Relaxed crystal structures

AgOCN (P21/m), relaxed in optB86b-vdW:
{"group": "P2_1/m", "cell": {"a": 3.331, "b": 6.236, "c": 5.774, "beta": 89.66}, "sites": [["Ag", "2a", 0, 0, 0], ["C", "2e", 0.2957, 0.25, 0.4163], ["O", "2e", 0.4339, 0.25, 0.6063], ["N", "2e", 0.158, 0.25, 0.2228]]}

CaCN2 (R-3m), relaxed in optB86b-vdW:
{"group": "R-3m", "cell": {"a": 3.659, "c": 14.848}, "sites": [["Ca", "3a", 0, 0, 0], ["C", "3b", 0, 0, 0.5], ["N", "6c", 0, 0, 0.4168]]}

CdCO3 (R-3c), relaxed in optB86b-vdW:
{"group": "R-3c", "cell": {"a": 4.974, "c": 16.186}, "sites": [["Cd", "6b", 0, 0, 0], ["C", "6a", 0, 0, 0.25], ["O", "18e", 0.2604, 0, 0.25]]}

Sm2(CN2)3 (C2/m), relaxed in optB86b-vdW:
{"group": "C2/m", "cell": {"a": 14.543, "b": 3.869, "c": 5.302, "beta": 95.74}, "sites": [["Sm", "4i", 0.1345, 0, 0.5718], ["C", "2a", 0, 0, 0], ["C", "4i", 0.328, 0, 0.9045], ["N", "4i", 0.012, 0, 0.2332], ["N", "4i", 0.3101, 0, 0.6691], ["N", "4i", 0.3427, 0, 0.1346]]}

LiBC (P63/mmc), relaxed in optB86b-vdW:
{"group": "P6_3/mmc", "cell": {"a": 2.748, "c": 6.971}, "sites": [["Li", "2a", 0, 0, 0], ["B", "2c", "1/3", "2/3", 0.25], ["C", "2d", "1/3", "2/3", 0.75]]}

K2Mg(CO3)2 (R-3m), relaxed in optB86b-vdW:
{"group": "R-3m", "cell": {"a": 5.178, "c": 17.056}, "sites": [["K", "6c", 0, 0, 0.2108], ["Mg", "3a", 0, 0, 0], ["C", "6c", 0, 0, 0.4047], ["O", "18h", 0.1447, 0.8553, 0.5939]]}

Li2CO3 (C2/c), relaxed in optB86b-vdW:
{"group": "C2/c", "cell": {"a": 8.387, "b": 5.002, "c": 6.141, "beta": 114.73}, "sites": [["Li", "8f", 0.1967, 0.0529, 0.3348], ["C", "4e", 0, 0.5661, 0.25], ["O", "4e", 0, 0.8224, 0.25], ["O", "8f", 0.1469, 0.4352, 0.3116]]}

RbSr(CO3)F (P-6m2), relaxed in optB86b-vdW:
{"group": "P-6m2", "cell": {"a": 5.293, "c": 4.786}, "sites": [["Rb", "1a", 0, 0, 0], ["Sr", "1d", "1/3", "2/3", 0.5], ["C", "1f", "2/3", "1/3", 0.5], ["O", "3k", 0.8083, 0.1917, 0.5], ["F", "1c", "1/3", "2/3", 0]]}

ZnCO3 (R-3c), relaxed in optB86b-vdW:
{"group": "R-3c", "cell": {"a": 4.682, "c": 14.958}, "sites": [["Zn", "6b", 0, 0, 0], ["C", "6a", 0, 0, 0.25], ["O", "18e", 0.2765, 0, 0.25]]}

Ag2CO3 (P21/m), relaxed in optB86b-vdW:
{"group": "P2_1/m", "cell": {"a": 3.15, "b": 9.656, "c": 4.95, "beta": 94.02}, "sites": [["Ag", "4f", 0.2396, 0.0707, 0.1989], ["C", "2e", 0.8024, 0.25, 0.7159], ["O", "2e", 0.9879, 0.25, 0.9608], ["O", "4f", 0.2888, 0.6342, 0.4052]]}

SiC (P63mc), relaxed in optB86b-vdW:
{"group": "P6_3mc", "cell": {"a": 3.091, "c": 15.165}, "sites": [["Si", "2a", 0, 0, 0], ["Si", "2b", "1/3", "2/3", 0.1668], ["Si", "2b", "1/3", "2/3", 0.8332], ["C", "2a", 0, 0, 0.3746], ["C", "2b", "1/3", "2/3", 0.0418], ["C", "2b", "1/3", "2/3", 0.7082]]}

ScAlCO (P63mc), relaxed in optB86b-vdW:
{"group": "P6_3mc", "cell": {"a": 3.244, "c": 10.195}, "sites": [["Sc", "2b", "1/3", "2/3", 0], ["Al", "2a", 0, 0, 0.216], ["C", "2b", "1/3", "2/3", 0.6369], ["O", "2a", 0, 0, 0.3934]]}
